Relaxed structures from a DFT study of BCl3 adsorbed on AlN(0001), with NH2 on three in four of the top Al atoms and NH3 on the rest

They can include metastable forms and reference structures, such as a clean host or a free molecule. Learned potentials proposed many of the starting structures, and made any amorphous part.

A slab (Al48BCl3H36N60), relaxed in r2SCAN+rVV10 with the first 57 atoms held:
148
Lattice="10.7517 0 0 -5.3759 9.3113 0 0 0 33" pbc="T T F"
H 1.787 0.009 5
H -0.886 1.552 5
H 1.786 3.095 5
H 7.163 3.113 5
H 4.49 4.656 5
H 1.787 6.216 5
H 7.163 6.199 5
H -0.885 7.759 5
H 1.787 9.303 5
N 7.169 0.002 6.022
N 4.48 1.552 6.023
N 9.854 1.552 6.022
N 1.793 3.106 6.022
N 7.169 3.103 6.022
N -0.896 4.656 6.023
N 4.478 4.656 6.022
N -3.583 6.209 6.023
N 1.793 6.206 6.022
N -0.897 7.76 6.023
N 4.48 7.759 6.023
N -3.583 9.31 6.023
Al 3.621 0.063 6.587
Al 0.896 1.552 6.617
Al 6.199 1.552 6.587
Al 3.62 3.041 6.587
Al -1.755 3.167 6.587
Al 0.823 4.656 6.587
Al 6.272 4.656 6.617
Al -1.755 6.144 6.587
Al 3.62 6.271 6.587
Al 0.896 7.76 6.617
Al 6.199 7.759 6.587
Al 3.621 9.248 6.587
N 3.584 0 8.482
N 8.96 0 8.482
N 0.896 1.552 8.482
N 6.272 1.552 8.482
N -1.792 3.104 8.482
N 3.584 3.104 8.482
N 0.896 4.656 8.482
N 6.272 4.656 8.482
N -1.792 6.207 8.482
N 3.584 6.207 8.482
N -4.48 7.759 8.482
N 0.896 7.759 8.482
Al 1.792 0 9.07
Al 7.168 0 9.07
Al -0.896 1.552 9.07
Al 4.48 1.552 9.07
Al 1.792 3.104 9.07
Al 7.168 3.104 9.07
Al -0.896 4.656 9.07
Al 4.48 4.656 9.07
Al -3.584 6.207 9.07
Al 1.792 6.207 9.07
Al -0.896 7.759 9.07
Al 4.48 7.759 9.07
N -0.894 1.549 10.947
N 4.482 1.55 10.948
N 1.787 3.102 10.942
N 1.792 6.214 10.944
N 1.79 9.308 10.949
N 1.786 -0.001 10.952
N 7.167 3.112 10.954
N -0.898 4.659 10.961
N 4.488 4.655 10.952
N 7.164 6.205 10.954
N -0.894 7.749 10.952
N 4.484 7.76 10.964
Al 3.578 3.103 11.549
Al -1.792 9.305 11.547
Al 8.955 0.005 11.57
Al 0.893 1.555 11.576
Al 6.278 1.552 11.56
Al 8.963 3.096 11.564
Al 0.903 4.661 11.559
Al 6.275 4.661 11.588
Al -1.804 6.208 11.578
Al 3.579 6.203 11.56
Al -4.472 7.755 11.575
Al 0.897 7.76 11.582
N 0.897 1.558 13.446
N 6.276 1.559 13.437
N -1.78 3.09 13.44
N 3.575 3.096 13.421
N 0.906 4.671 13.433
N 3.583 6.199 13.435
N -1.787 9.306 13.414
N 6.278 4.671 13.482
N -1.825 6.202 13.48
N -4.468 7.749 13.481
N 0.893 7.761 13.457
N 3.577 9.308 13.455
Al 4.48 1.549 13.966
Al -0.886 4.644 13.976
Al 4.471 4.635 14.048
Al 4.473 7.757 13.978
Al 1.811 0.021 14.058
Al 7.157 0.005 14.101
Al -0.885 1.535 14.097
Al 1.788 3.108 14.067
Al 7.178 3.101 14.065
Al 1.798 6.221 14.084
Al 7.147 6.209 14.127
Al -0.896 7.768 14.059
N 7.041 0.044 15.939
N 1.905 0.182 15.881
N 4.473 1.498 15.895
N 9.87 1.46 15.924
N 1.678 3.182 15.908
N 7.383 3.19 15.887
N -0.746 4.599 15.896
N 4.542 4.639 15.867
N 1.912 6.332 15.914
N 4.524 7.616 15.902
N -0.888 7.658 15.896
H 0.11 4.045 16.114
H 7.521 5.002 16.121
H -2.379 6.42 16.136
H 4.6 6.609 16.135
H 1.039 0.594 16.221
H 5.267 0.914 16.202
H 3.566 1.069 16.173
H 8.163 2.606 16.192
N -3.343 6.05 16.194
H 4.553 2.438 16.278
H -1.534 4.14 16.349
H -0.669 5.54 16.296
H 3.64 7.923 16.299
H -0.007 7.973 16.284
H 1.972 4.033 16.365
H 5.383 4.678 16.42
H 2.689 5.908 16.398
H 5.282 8.104 16.376
H 1.818 8.494 16.449
H 7.332 0.836 16.49
H 9.316 0.827 16.477
H -0.275 2.006 16.517
H 1.947 2.385 16.468
H 3.816 4.304 16.481
H 1.123 6.355 16.542
H -1.573 8.148 16.455
H -3.319 8.708 16.499
H 6.658 3.138 16.588
B -3.543 6.166 17.788
Cl -4.27 7.772 18.395
Cl 6.156 4.795 18.504
Cl -1.861 5.995 18.6
